Relaxed structures from a DFT study of these cases:
- an O vacancy with added H near the interface of amorphous Al2O3 on amorphous SiO2
- an O vacancy near the interface of amorphous Al2O3 on amorphous SiO2

They can include metastable forms and reference structures, such as a clean host or a free molecule. Learned potentials proposed many of the starting structures, and made any amorphous part.

A periodic cell (Al52HO147Si35, charge +2, net moment 1 μB), relaxed in r2SCAN:
235
Lattice="11 0 0 0 11 0 0 0 24.3453" pbc="T T T"
Al 2.447 8.367 0.029
Al 5.411 1.014 0.141
Al 2.583 2.934 0.146
O 2.937 6.345 0.188
Si 7.19 7.434 0.259
O 1.139 1.971 0.38
Si 8.986 5.176 0.406
O 4.252 8.686 0.371
O 4.146 2.183 0.548
Al 6.095 4.831 0.588
O 2.431 10.272 0.583
Al 0.948 0.224 0.709
Al 10.608 2.839 0.819
O 9.533 1.569 1.155
O 7.747 4.366 1.163
O 6.134 6.559 1.192
Al 9.919 7.779 1.207
O 8.153 8.307 1.284
Al 3.89 10.025 1.576
O 9.635 6.051 1.655
O 1.889 7.968 1.683
O 5.199 0.196 1.755
O 2.721 3.779 1.772
Al 2.454 6.296 1.924
O 5.532 4.139 2.101
Al 4.251 2.996 2.193
O 0.017 3.589 2.381
Al 8.579 1.283 2.518
O 0.701 10.879 2.469
O 10.541 8.582 2.584
Al 7.467 9.126 2.827
Al 1.32 9.202 2.83
O 7.559 10.865 2.76
Al 5.507 6.782 2.914
Al 7.22 4.12 2.994
Al 10.404 5.175 3.006
O 5.88 8.466 3.013
O 7.178 2.287 3.123
O 1.284 5.574 3.059
Al 6.009 0.881 3.249
Al 1.602 3.711 3.204
O 3.763 6.45 3.166
O 3.14 9.87 3.162
O 4.513 2.016 3.641
O 8.859 4.344 3.723
Al 0.412 0.908 3.851
O 9.685 1.36 3.923
O 1.746 2.022 3.895
O 6.472 5.641 3.956
O 8.431 8.594 4.195
O 10.138 6.342 4.301
Al 10.239 8.067 4.3
O 2.869 4.083 4.439
O 1.026 8.572 4.477
Al 3.051 5.793 4.735
Al 3.958 10.278 4.651
O 5.662 10.845 4.708
Al 3.252 2.364 4.98
Al 9.456 2.459 5.293
Al 9.167 5.23 5.334
O 10.935 3.384 5.373
O 0.396 10.939 5.4
O 3.139 0.56 5.593
O 3.601 8.82 5.615
O 4.435 5.781 5.807
Al 6.257 5.977 5.76
Al 7.933 8.239 5.865
Al 1.901 8.356 5.936
O 8.413 3.676 6.072
O 8.075 6.436 6.068
O 2.014 6.617 6.124
O 6.16 7.767 6.19
O 9.927 8.47 6.159
Al 6.476 0.073 6.297
Al 9.896 10.451 6.325
Al 1.724 0.215 6.545
O 8.033 10.059 6.546
O 9.586 1.251 6.607
O 6.599 1.681 6.75
O 3.55 2.998 6.703
O 10.346 5.52 6.708
Al 4.742 8.508 6.898
Al 0.027 3.971 6.99
O 6.11 4.631 7.032
Al 7.149 3.223 7.173
Al 4.336 4.597 7.223
O 1.706 9.572 7.309
O 5.579 10.005 7.308
Al 9.796 6.916 7.594
O 1.325 1.508 7.671
O 1.561 4.273 7.737
Al 1.836 6.007 7.846
Al 10.513 1.388 8.205
O 10.12 10.536 8.186
Al 2.533 2.846 8.276
O 10.13 3.16 8.329
O 3.565 5.919 8.308
O 0.44 7.075 8.41
O 8.658 8.151 8.388
Al 8.506 9.884 8.408
O 3.968 8.742 8.532
O 8.784 5.762 8.804
O 7.375 3.37 8.981
O 4.191 3.637 9.015
Al 2.404 9.412 8.964
Al 5.589 9.613 9.057
Al 9.008 4.086 9.354
Al 7.756 7.059 9.438
O 7.233 10.419 9.393
O 6.209 7.958 9.651
O 4.961 0.131 9.762
Al 5.817 3.686 9.826
O 2.352 10.876 9.93
O 1.726 2.73 10.046
Al 3.762 5.428 10.081
O 1.714 5.603 10.07
H 10.425 10.129 10.063
Al 0.611 7.018 10.184
O 1.849 8.297 10.276
O 5.602 5.328 10.387
Al 6.603 0.693 10.554
Al 1.479 1.151 10.812
O 8.315 1.203 10.873
O 9.797 4.092 10.917
O 9.992 10.047 10.927
O 5.921 2.435 11.099
Al 1.515 4.175 11.086
O 3.978 6.951 11.088
O 10.229 7.296 11.126
O 7.734 6.718 11.157
Al 5.842 7.004 11.239
Al 3.945 10.853 11.172
Si 9.548 0.469 11.563
O 3.282 4.256 11.584
Si 2.854 8.006 11.608
O 2.902 1.026 12.049
O 0.043 1.347 11.998
O 3.546 9.367 11.961
O 5.724 10.966 11.972
Si 9.011 7.072 12.152
O 7.603 3.967 12.297
Si 9.198 4.253 12.422
Si 6.392 2.996 12.621
O 0.875 4.767 12.584
O 1.83 7.274 12.609
O 5.969 7.796 12.795
O 9.294 5.742 13.027
O 8.53 8.29 13.094
O 9.238 0.431 13.175
Si 3.625 4.086 13.2
O 5.224 3.899 13.275
Si 5.993 0.279 13.548
O 6.76 1.725 13.547
O 9.742 3.146 13.459
Si 1.536 5.926 13.515
Si 10.239 1.645 13.587
Si 3.101 1.167 13.696
Si 7.041 8.436 13.812
O 2.937 2.766 13.873
O 3.011 5.365 13.973
O 4.525 0.585 14.159
O 6.764 10.027 14.154
O 1.994 0.271 14.418
O 0.561 6.367 14.687
O 10.876 1.481 15.017
O 7.085 7.717 15.245
Si 1.02 0.539 15.692
Si 10.958 6.464 16.185
O 0.41 10.198 16.267
O 9.795 5.364 16.434
O 10.312 7.924 16.469
O 1.813 1.356 16.788
Si 6.895 7.825 16.851
O 1.194 6.239 17.177
O 5.403 7.32 17.198
O 7.146 9.393 17.3
Si 10.71 9.219 17.353
O 7.792 6.676 17.547
O 8.19 1.151 17.621
O 1.789 3.749 17.654
Si 8.843 5.476 17.761
O 3.216 8.341 17.94
O 8.199 3.976 17.972
Si 1.906 2.231 18.134
O 9.489 9.95 18.082
Si 8.001 10.557 18.103
Si 1.91 5.251 18.221
O 3.459 5.713 18.259
Si 4.251 7.136 18.283
O 0.699 8.815 18.547
Si 8.026 2.482 18.614
O 3.341 1.951 18.826
O 9.772 6.051 18.965
Si 2.211 8.958 19.04
O 0.774 1.761 19.212
O 6.538 2.236 19.243
O 2.562 10.501 19.261
O 7.31 10.725 19.571
O 1.151 5.263 19.659
O 4.793 7.278 19.822
Si 3.343 0.747 19.915
O 9.076 2.398 19.869
O 4.842 0.335 20.219
Si 6.345 0.902 20.166
Si 10.708 5.737 20.254
O 2.413 8.096 20.39
Si 0.829 1.394 20.811
O 9.785 4.687 21.054
Si 3.762 7.51 21.058
O 2.418 1.227 21.183
Si 9.607 3.124 21.234
O 0.016 0.078 21.251
O 0.026 6.836 21.362
O 0.087 2.574 21.626
O 6.636 1.3 21.68
O 3.478 6.179 21.913
O 4.389 8.613 22.059
O 9.947 8.966 22.135
O 8.563 2.864 22.441
Si 10.151 10.512 22.515
Si 0.052 7.864 22.591
O 8.731 0.249 22.712
Si 7.75 1.517 22.816
O 1.558 8.347 22.922
O 2.56 4.072 23.241
Si 3.508 5.361 23.296
Si 5.111 9.155 23.36
O 5.127 10.729 23.404
O 6.546 8.413 23.54
O 5.029 4.9 23.63
O 8.051 6.238 23.894
O 10.886 10.531 23.941
O 10.525 7.335 24.034
O 6.945 1.726 24.206
O 10.089 4.2 24.2

A periodic cell (Al52HO147Si35, charge +3), relaxed in r2SCAN:
235
Lattice="11 0 0 0 11 0 0 0 24.3453" pbc="T T T"
Al 2.428 8.342 0.019
Al 5.37 1.013 0.125
Al 2.552 2.933 0.137
O 2.921 6.329 0.169
Si 7.17 7.423 0.214
O 1.117 1.961 0.383
Si 8.976 5.175 0.399
O 4.232 8.676 0.354
O 4.111 2.188 0.546
Al 6.089 4.819 0.566
O 2.399 10.249 0.585
Al 0.924 0.211 0.711
Al 10.586 2.843 0.79
O 9.477 1.591 1.067
O 7.74 4.361 1.173
O 6.125 6.551 1.165
Al 9.901 7.763 1.181
O 8.142 8.31 1.219
Al 3.867 10.006 1.565
O 5.159 0.194 1.738
O 9.596 6.042 1.673
O 1.889 7.941 1.682
O 2.688 3.802 1.766
Al 2.446 6.263 1.903
O 5.513 4.142 2.088
Al 4.22 3.009 2.181
Al 8.541 1.28 2.435
O 10.996 3.617 2.352
O 10.546 8.561 2.548
O 0.67 10.871 2.472
O 7.528 10.866 2.721
Al 7.452 9.125 2.754
Al 1.302 9.193 2.804
Al 5.503 6.78 2.88
Al 7.186 4.114 2.981
Al 10.401 5.18 3.014
O 5.868 8.466 2.973
O 7.151 2.284 3.117
O 1.285 5.583 3.105
O 3.763 6.43 3.136
Al 5.97 0.879 3.224
Al 1.568 3.697 3.205
O 3.102 9.865 3.151
O 4.461 2.024 3.627
O 9.683 1.448 3.791
O 8.853 4.256 3.785
Al 0.355 0.895 3.852
O 1.688 2.016 3.903
O 6.477 5.645 3.946
O 8.425 8.521 4.081
O 10.081 6.355 4.281
Al 10.205 8.086 4.268
O 2.832 4.067 4.442
O 0.972 8.619 4.484
Al 3.889 10.331 4.631
Al 3.008 5.786 4.678
O 5.577 10.88 4.679
Al 3.203 2.361 4.973
Al 9.355 2.686 5.03
O 10.913 3.474 5.338
Al 9.093 5.348 5.363
O 0.263 10.966 5.444
O 3.046 0.577 5.605
O 3.552 8.891 5.628
Al 6.199 6.019 5.75
Al 7.827 8.329 5.738
O 4.388 5.752 5.766
Al 1.873 8.393 5.925
O 8.402 3.809 6.113
O 7.994 6.538 6.075
O 1.992 6.65 6.091
O 6.067 7.819 6.121
O 7.931 10.116 6.146
Al 6.472 0.137 6.227
O 9.849 8.491 6.196
Al 9.652 10.533 6.291
O 9.383 1.388 6.35
Al 1.627 0.206 6.547
O 6.487 1.76 6.692
O 3.492 3.013 6.725
O 10.325 5.66 6.702
Al 10.986 4.104 6.927
Al 4.729 8.627 6.882
Al 7.114 3.263 7.129
O 6.075 4.683 7.058
Al 4.309 4.609 7.193
O 1.676 9.582 7.349
O 5.617 10.082 7.308
O 1.226 1.548 7.646
Al 9.847 7.114 7.557
Al 10.389 1.559 7.767
O 1.501 4.321 7.756
Al 1.851 6.045 7.781
O 10.036 10.845 8.132
Al 2.465 2.872 8.25
O 10.11 3.211 8.269
O 3.55 5.935 8.3
O 0.49 7.101 8.444
O 4.016 8.797 8.544
O 8.918 8.297 8.663
O 8.779 5.84 8.757
O 7.38 3.382 8.952
Al 2.449 9.446 8.973
Al 5.715 9.663 9.024
O 4.165 3.668 9.054
Al 8.984 9.96 9.209
Al 8.982 4.162 9.268
Al 7.816 7.14 9.411
O 7.336 10.446 9.444
O 6.267 7.983 9.643
O 5.041 0.125 9.812
Al 5.829 3.69 9.806
O 2.38 10.893 9.969
O 1.689 2.685 10.088
Al 3.797 5.417 10.056
O 1.747 5.592 10.133
Al 0.711 7.012 10.19
O 1.892 8.324 10.309
O 5.645 5.334 10.391
Al 6.677 0.709 10.582
O 9.807 4.157 10.824
O 9.85 9.982 10.8
Al 1.687 1.148 10.947
O 8.423 1.173 10.949
O 6.014 2.451 11.102
Al 1.579 4.154 11.116
O 7.833 6.76 11.141
O 4.016 6.946 11.081
Al 5.874 7.014 11.207
H 10.242 8.604 11.154
Al 4.087 10.811 11.246
O 10.326 7.569 11.256
Si 9.573 0.326 11.649
O 3.332 4.216 11.608
Si 2.905 7.996 11.63
O 0.108 1.154 11.912
O 3.598 9.348 12.017
O 5.811 10.983 12.029
O 3.058 1.012 12.125
Si 8.998 7.069 12.231
O 7.661 4.019 12.33
Si 9.264 4.233 12.346
Si 6.466 3.015 12.629
O 0.917 4.737 12.604
O 1.855 7.244 12.598
O 6.04 7.812 12.764
O 9.44 5.726 12.96
Si 3.683 4.074 13.225
O 8.574 8.28 13.174
O 9.356 0.34 13.265
O 9.838 3.074 13.303
O 5.282 3.882 13.292
O 6.884 1.747 13.545
Si 1.579 5.903 13.539
Si 6.1 0.312 13.601
Si 10.34 1.602 13.568
Si 3.216 1.167 13.789
O 2.996 2.761 13.919
Si 7.048 8.439 13.854
O 3.064 5.362 13.978
O 4.655 0.632 14.248
O 6.847 10.036 14.186
O 2.118 0.232 14.47
O 0.596 6.349 14.695
O 0.052 1.544 14.957
O 7.053 7.691 15.259
Si 1.096 0.525 15.711
Si 10.969 6.446 16.195
O 0.362 10.22 16.209
O 9.79 5.356 16.409
O 10.334 7.917 16.436
O 1.866 1.308 16.837
Si 6.883 7.798 16.879
O 1.191 6.205 17.194
O 5.399 7.271 17.207
Si 10.704 9.222 17.321
O 7.126 9.37 17.308
O 7.804 6.656 17.544
O 8.18 1.13 17.615
O 1.772 3.709 17.669
Si 8.847 5.445 17.752
O 3.211 8.304 17.918
O 8.202 3.947 17.95
O 9.473 9.927 18.053
Si 7.988 10.539 18.107
Si 1.911 2.202 18.181
Si 1.906 5.212 18.24
O 3.455 5.673 18.264
Si 4.239 7.101 18.288
O 0.709 8.842 18.5
Si 8.02 2.461 18.615
O 3.337 1.952 18.892
O 9.786 6.008 18.947
Si 2.217 8.943 19.017
O 0.766 1.704 19.229
O 6.531 2.215 19.238
O 2.594 10.478 19.244
O 7.31 10.71 19.577
O 1.151 5.226 19.675
O 4.777 7.266 19.823
Si 3.344 0.716 19.95
O 9.068 2.381 19.869
O 4.846 0.311 20.244
Si 6.344 0.889 20.177
Si 10.703 5.705 20.255
O 2.385 8.07 20.364
Si 0.81 1.342 20.835
Si 3.734 7.499 21.05
O 9.777 4.661 21.056
O 2.395 1.155 21.214
Si 9.603 3.097 21.24
O 10.973 0.043 21.277
O 0.005 6.827 21.339
O 0.083 2.545 21.628
O 6.635 1.304 21.684
O 3.461 6.166 21.901
O 4.337 8.619 22.044
O 9.903 8.928 22.17
O 8.571 2.834 22.456
Si 10.109 10.475 22.544
Si 0.026 7.829 22.59
O 8.689 0.21 22.743
Si 7.736 1.502 22.836
O 1.527 8.328 22.919
O 2.537 4.06 23.225
Si 3.492 5.343 23.279
Si 5.081 9.15 23.338
O 5.105 10.723 23.39
O 6.51 8.389 23.493
O 5.011 4.878 23.618
O 8.028 6.212 23.873
O 10.516 7.261 24.027
O 10.848 10.494 23.968
O 6.907 1.729 24.213
O 10.085 4.215 24.182

A periodic cell (Al52HO147Si35, charge +1), relaxed in r2SCAN:
235
Lattice="11 0 0 0 11 0 0 0 24.3453" pbc="T T T"
Al 5.347 0.986 0.14
Al 2.411 8.332 0.05
Al 2.517 2.911 0.162
O 2.888 6.308 0.205
Si 7.137 7.39 0.238
O 1.084 1.929 0.386
Si 8.927 5.132 0.416
O 4.218 8.649 0.362
O 4.083 2.16 0.548
Al 6.029 4.79 0.583
O 2.411 10.233 0.598
Al 0.929 0.178 0.731
Al 10.546 2.795 0.813
O 9.43 1.548 1.09
O 7.682 4.324 1.166
O 6.084 6.518 1.179
Al 9.862 7.727 1.232
O 8.102 8.278 1.246
Al 3.862 9.957 1.61
O 5.136 0.168 1.748
O 9.557 6 1.677
O 1.869 7.933 1.705
O 2.643 3.74 1.792
Al 2.397 6.247 1.946
O 5.46 4.104 2.092
Al 4.175 2.964 2.205
O 10.949 3.545 2.37
Al 8.508 1.244 2.474
O 0.656 10.83 2.481
O 10.518 8.526 2.593
O 7.497 10.825 2.744
Al 7.408 9.084 2.797
Al 5.448 6.749 2.908
Al 1.276 9.15 2.862
Al 7.143 4.083 2.999
Al 10.345 5.117 3.025
O 5.804 8.444 2.95
O 7.106 2.248 3.107
O 1.208 5.531 3.057
Al 1.515 3.665 3.243
O 3.707 6.399 3.186
O 3.081 9.826 3.182
Al 5.933 0.846 3.25
O 4.431 1.987 3.645
O 9.649 1.389 3.832
O 8.799 4.231 3.764
Al 0.336 0.845 3.873
O 1.659 1.977 3.925
O 6.422 5.606 3.937
O 8.382 8.445 4.094
O 10.064 6.297 4.287
Al 10.182 8.024 4.319
O 2.788 4.041 4.462
O 0.974 8.524 4.515
Al 3.868 10.263 4.68
O 5.551 10.829 4.684
Al 3.002 5.745 4.777
Al 3.178 2.322 5.007
Al 9.364 2.605 5.103
O 10.881 3.498 5.285
Al 9.1 5.275 5.379
O 0.253 10.88 5.419
O 3.013 0.518 5.611
O 3.536 8.812 5.652
O 4.395 5.699 5.809
Al 6.198 5.962 5.766
Al 7.843 8.262 5.784
O 7.973 6.455 6.044
Al 1.853 8.317 5.984
O 8.399 3.738 6.108
O 6.066 7.763 6.139
O 7.94 10.079 6.128
Al 6.466 0.072 6.235
O 1.988 6.584 6.169
O 9.829 8.413 6.188
Al 9.658 10.504 6.314
O 9.465 1.356 6.434
Al 1.596 0.139 6.561
O 6.537 1.704 6.649
O 3.526 2.945 6.722
O 10.306 5.593 6.716
Al -0.001 4.042 6.925
Al 4.713 8.544 6.918
O 6.092 4.622 7.043
Al 7.124 3.207 7.15
Al 4.328 4.554 7.265
O 5.595 10.016 7.284
O 1.647 9.522 7.37
O 1.204 1.498 7.608
Al 9.85 7.014 7.622
O 1.546 4.261 7.663
Al 10.404 1.48 7.942
Al 1.859 5.967 7.922
O 10.034 10.719 8.12
Al 2.472 2.812 8.246
O 10.126 3.187 8.295
O 3.585 5.901 8.337
O 0.467 7.023 8.502
O 8.831 8.219 8.577
O 3.985 8.783 8.556
O 8.748 5.782 8.758
O 7.392 3.349 8.951
O 4.235 3.639 9.019
Al 2.414 9.409 9.025
Al 5.676 9.647 9.027
Al 8.92 9.858 9.154
Al 8.995 4.119 9.319
Al 7.764 7.08 9.403
O 7.307 10.381 9.375
O 6.217 7.94 9.618
O 5.085 0.205 9.709
Al 5.852 3.674 9.82
O 1.807 2.699 9.922
O 2.421 10.906 9.937
Al 3.744 5.332 10.119
O 1.759 5.466 10.082
Al 0.69 6.891 10.283
O 1.887 8.245 10.343
O 5.638 5.301 10.418
Al 6.756 0.705 10.509
O 8.535 1.183 10.664
O 9.694 9.926 10.777
Al 1.525 1.217 10.87
O 9.804 4.2 10.878
Si 9.985 0.602 11.146
O 6.04 2.431 11.092
O 7.814 6.789 11.13
O 4 6.871 11.126
H 10.178 9.128 11.117
Al 4.047 10.903 11.083
Al 1.488 3.979 11.241
Al 5.861 6.986 11.221
O 10.342 7.476 11.232
O 3.293 4.146 11.649
Si 2.971 8.026 11.626
O 3.769 9.359 11.798
O 5.889 10.97 11.926
O 3.065 0.999 12.065
O 0.921 2.436 12.241
Si 9.046 7.131 12.167
O 7.633 4.037 12.268
Si 9.214 4.343 12.395
O 0.899 5.124 12.468
Si 6.474 3.01 12.61
O 10.082 0.711 12.778
O 2.048 7.479 12.817
O 6.033 7.783 12.784
O 9.312 5.816 13.032
O 8.581 8.333 13.125
Si 3.694 4.042 13.247
O 5.304 3.897 13.279
Si 10.777 2.062 13.385
Si 6.123 0.288 13.498
O 6.9 1.733 13.51
O 9.779 3.302 13.459
Si 1.646 6.053 13.54
Si 3.238 1.131 13.705
Si 7.078 8.449 13.812
O 3.116 2.717 13.996
O 3.053 5.328 13.992
O 4.669 0.543 14.15
O 6.883 10.046 14.144
O 2.128 0.238 14.446
O 0.666 6.412 14.744
O 0.168 1.776 14.91
O 7.068 7.731 15.253
Si 1.075 0.642 15.623
O 0.248 10.378 16.136
Si 10.99 6.519 16.198
O 9.81 5.429 16.432
O 10.354 7.994 16.421
O 1.871 1.293 16.838
Si 6.884 7.834 16.858
O 5.413 7.276 17.232
O 1.162 6.271 17.266
Si 10.698 9.338 17.253
O 7.101 9.408 17.308
O 8.163 1.176 17.609
O 7.817 6.716 17.558
O 1.732 3.732 17.667
Si 8.859 5.504 17.757
O 3.224 8.316 17.919
O 8.213 3.999 17.96
O 9.456 9.968 18.047
Si 1.892 2.213 18.15
Si 7.974 10.579 18.085
Si 1.881 5.229 18.25
O 3.438 5.678 18.267
Si 4.235 7.101 18.291
O 0.734 8.979 18.421
Si 8.021 2.506 18.602
O 3.317 1.998 18.889
O 9.774 6.045 18.986
Si 2.22 8.982 18.99
O 0.759 1.711 19.219
O 6.535 2.272 19.244
O 2.639 10.496 19.259
O 7.299 10.753 19.561
O 1.138 5.22 19.7
O 4.734 7.252 19.845
Si 3.343 0.763 19.943
O 9.063 2.403 19.865
O 4.846 0.38 20.246
Si 6.348 0.935 20.166
Si 10.693 5.711 20.28
O 2.343 8.091 20.342
Si 0.802 1.361 20.821
O 9.753 4.671 21.076
Si 3.676 7.502 21.056
O 2.386 1.185 21.209
Si 9.591 3.104 21.243
O 10.966 0.063 21.273
O 0.005 6.809 21.389
O 0.077 2.562 21.619
O 6.641 1.317 21.68
O 3.392 6.176 21.924
O 4.305 8.612 22.05
O 9.916 8.936 22.158
O 8.569 2.822 22.463
Si 10.112 10.482 22.541
Si 0.018 7.834 22.62
O 8.684 0.203 22.748
Si 7.727 1.493 22.845
O 1.527 8.318 22.938
O 2.503 4.046 23.251
Si 3.447 5.339 23.299
Si 5.062 9.124 23.346
O 5.117 10.697 23.391
O 6.483 8.345 23.5
O 4.975 4.879 23.612
O 8.009 6.193 23.887
O 10.861 10.5 23.956
O 10.496 7.3 24.062
O 6.879 1.714 24.208
O 10.043 4.174 24.206

A periodic cell (Al52HO147Si35, charge +3), relaxed in r2SCAN:
235
Lattice="11 0 0 0 11 0 0 0 24.3453" pbc="T T T"
Al 2.266 8.344 0.006
O 10.625 9.935 0.021
Al 5.51 1.081 0.145
Al 2.644 2.906 0.132
Si 7.109 7.623 0.2
O 1.156 1.972 0.301
Si 9.155 5.505 0.298
O 2.87 6.411 0.254
O 4.031 8.758 0.298
O 4.221 2.202 0.556
Al 6.303 5.095 0.556
Al 10.693 2.989 0.726
O 2.131 10.298 0.683
Al 0.529 0.319 0.838
Al 10.046 8.1 0.928
O 8.204 8.509 0.987
O 9.863 1.461 1.063
O 7.93 4.61 1.232
O 6.12 6.847 1.292
Al 3.822 10.313 1.284
O 9.781 6.294 1.629
O 1.548 7.987 1.624
O 5.307 0.2 1.711
O 2.772 3.791 1.726
O 5.657 4.209 1.969
Al 2.488 6.465 1.996
Al 4.348 3.108 2.177
O 0.077 3.794 2.277
Al 8.679 1.334 2.355
O 10.011 8.756 2.557
O 0.632 10.936 2.588
Al 1.597 9.447 2.682
O 7.725 10.894 2.674
Al 8.223 9.21 2.767
Al 7.276 4.166 2.922
O 7.271 2.315 2.997
Al 10.412 5.33 2.984
Al 5.707 6.876 3.044
O 3.31 9.97 2.986
Al 1.671 3.796 3.136
Al 6.096 0.874 3.205
O 1.401 5.683 3.189
O 3.864 6.701 3.183
O 6.856 8.226 3.538
O 4.585 2.054 3.596
O 9.771 1.616 3.713
O 8.932 4.362 3.781
Al 0.41 1.034 3.927
O 1.736 2.144 3.877
O 6.423 5.524 3.99
O 1.114 8.663 4.191
O 2.995 4.144 4.316
O 10.061 6.495 4.278
Al 10.39 8.202 4.257
O 8.907 9.265 4.596
Al 3.911 10.382 4.601
O 5.674 10.805 4.645
Al 2.992 5.877 4.687
Al 3.267 2.452 4.947
Al 9.32 2.73 5.028
Al 9.003 5.452 5.344
Al 7.397 8.352 5.328
O 0.349 0.008 5.417
O 3.091 0.661 5.53
O 10.87 3.374 5.535
O 3.352 8.991 5.558
O 4.31 5.727 5.826
Al 6.1 5.983 5.771
O 7.863 6.692 5.855
Al 1.571 8.498 5.908
Al 9.63 10.427 5.939
O 5.793 7.799 5.984
O 8.307 3.828 6.058
O 1.944 6.732 6.059
O 9.258 1.246 6.173
O 10.635 8.491 6.203
Al 6.377 0.095 6.307
Al 1.715 0.256 6.559
O 6.429 1.745 6.601
O 7.854 9.945 6.582
O 3.414 3.066 6.703
O 10.126 5.692 6.761
Al 4.484 8.591 6.827
Al 7.036 3.245 7.11
Al 10.815 4.132 7.071
O 6.057 4.698 7.067
Al 4.29 4.589 7.272
O 5.411 10.037 7.262
O 1.703 9.69 7.401
Al 10.18 7.29 7.457
Al 10.33 1.449 7.585
O 1.167 1.559 7.598
Al 1.908 6.052 7.737
O 1.389 4.369 7.764
O 9.934 10.761 8.063
Al 2.369 2.909 8.256
O 9.954 3.04 8.279
O 3.544 5.906 8.33
Al 8.478 9.801 8.306
O 8.879 8.08 8.388
O 0.629 7.077 8.468
O 3.901 8.686 8.528
O 7.19 3.198 8.927
O 4.132 3.639 9.022
Al 2.386 9.421 9.042
Al 5.567 9.463 8.985
O 8.711 5.485 9.08
Al 7.831 6.958 9.316
Al 8.796 3.824 9.383
O 6.209 7.776 9.436
O 7.213 10.203 9.371
H 10.599 0.194 9.694
O 4.977 10.998 9.757
Al 5.711 3.594 9.876
O 1.803 2.7 9.988
Al 3.716 5.378 10.125
O 2.393 10.86 10.051
O 1.786 5.469 10.247
Al 0.743 6.925 10.261
O 10.825 0.851 10.394
O 1.913 8.267 10.367
Al 6.57 0.532 10.489
O 8.206 1.171 10.502
O 5.591 5.236 10.454
Al 1.655 1.215 10.955
O 9.566 3.303 11.062
O 4.023 6.91 11.098
O 7.774 6.891 11.069
O 10.319 7.463 11.059
Si 9.532 1.549 11.214
O 5.909 2.393 11.181
Al 5.89 6.948 11.164
Al 4.013 10.769 11.213
Al 1.61 3.96 11.295
Si 2.933 7.97 11.677
O 3.343 4.087 11.757
Si 9.073 7.143 12.021
O 3.645 9.312 12.042
O 5.813 10.871 11.975
O 3.116 0.986 12.138
O 0.867 2.228 12.314
O 7.586 3.929 12.495
Si 9.157 4.175 12.589
O 0.862 4.862 12.577
O 9.673 1.082 12.732
Si 6.367 2.913 12.707
O 9.387 5.718 12.703
O 1.944 7.279 12.729
O 6.035 7.737 12.741
O 8.617 8.207 13.136
Si 3.659 3.98 13.376
O 6.869 1.621 13.537
Si 10.746 2.043 13.532
O 5.262 3.804 13.459
Si 6.104 0.176 13.551
Si 1.563 5.917 13.564
O 9.918 3.408 13.748
Si 3.243 1.066 13.795
Si 7.096 8.339 13.79
O 3.052 2.645 14.097
O 2.979 5.261 14.094
O 6.906 9.939 14.141
O 4.671 0.47 14.233
O 2.145 0.137 14.499
O 0.529 6.356 14.692
O 0.071 1.49 14.974
O 7.052 7.6 15.22
Si 1.061 0.411 15.676
O 0.297 10.076 16.082
Si 10.906 6.33 16.174
O 9.7 5.25 16.326
O 10.284 7.778 16.54
Si 6.837 7.693 16.821
O 1.746 1.057 16.956
O 1.127 5.983 17.154
O 5.342 7.202 17.184
Si 10.677 9.159 17.267
O 7.084 9.256 17.293
O 7.722 6.533 17.521
O 8.055 1.035 17.603
Si 8.755 5.308 17.657
O 1.726 3.499 17.769
O 8.093 3.821 17.893
O 3.133 8.198 17.921
O 9.451 9.893 17.984
Si 7.946 10.429 18.058
Si 1.892 5.045 18.205
O 3.429 5.558 18.222
Si 1.881 1.981 18.259
Si 4.184 7.005 18.26
O 0.683 8.893 18.488
Si 8.005 2.356 18.604
O 3.357 1.79 18.901
O 9.729 5.788 18.862
Si 2.176 8.868 19.031
O 0.83 1.446 19.413
O 6.622 2.112 19.446
O 2.663 10.339 19.412
O 7.345 10.555 19.572
O 1.164 5.144 19.657
O 9.183 2.316 19.753
O 4.703 7.2 19.812
Si 3.414 0.62 20.018
Si 10.681 5.576 20.134
O 4.911 0.219 20.324
Si 6.429 0.711 20.252
O 2.286 7.956 20.368
Si 0.941 1.195 21.035
Si 3.682 7.499 21.035
O 9.875 4.55 21.064
O 10.862 6.83 21.105
Si 9.646 2.988 21.163
O 2.55 1.137 21.324
O 0.055 2.372 21.692
O 6.763 0.892 21.814
O 0.355 10.875 21.806
O 3.459 6.261 22.02
O 4.219 8.745 21.957
O 9.79 8.857 22.162
O 8.515 2.78 22.304
Si 10.845 7.644 22.449
Si 7.864 1.421 22.847
Si 10.195 10.275 22.766
O 8.98 0.279 22.922
O 1.279 8.162 22.974
O 2.64 4.104 23.279
Si 4.907 9.233 23.295
Si 3.536 5.427 23.389
O 6.355 8.536 23.48
O 4.81 10.81 23.556
O 5.073 5.09 23.727
O 10.173 6.98 23.821
O 7.776 6.258 23.902
O 10.049 4.287 24.122
O 7.107 1.651 24.26
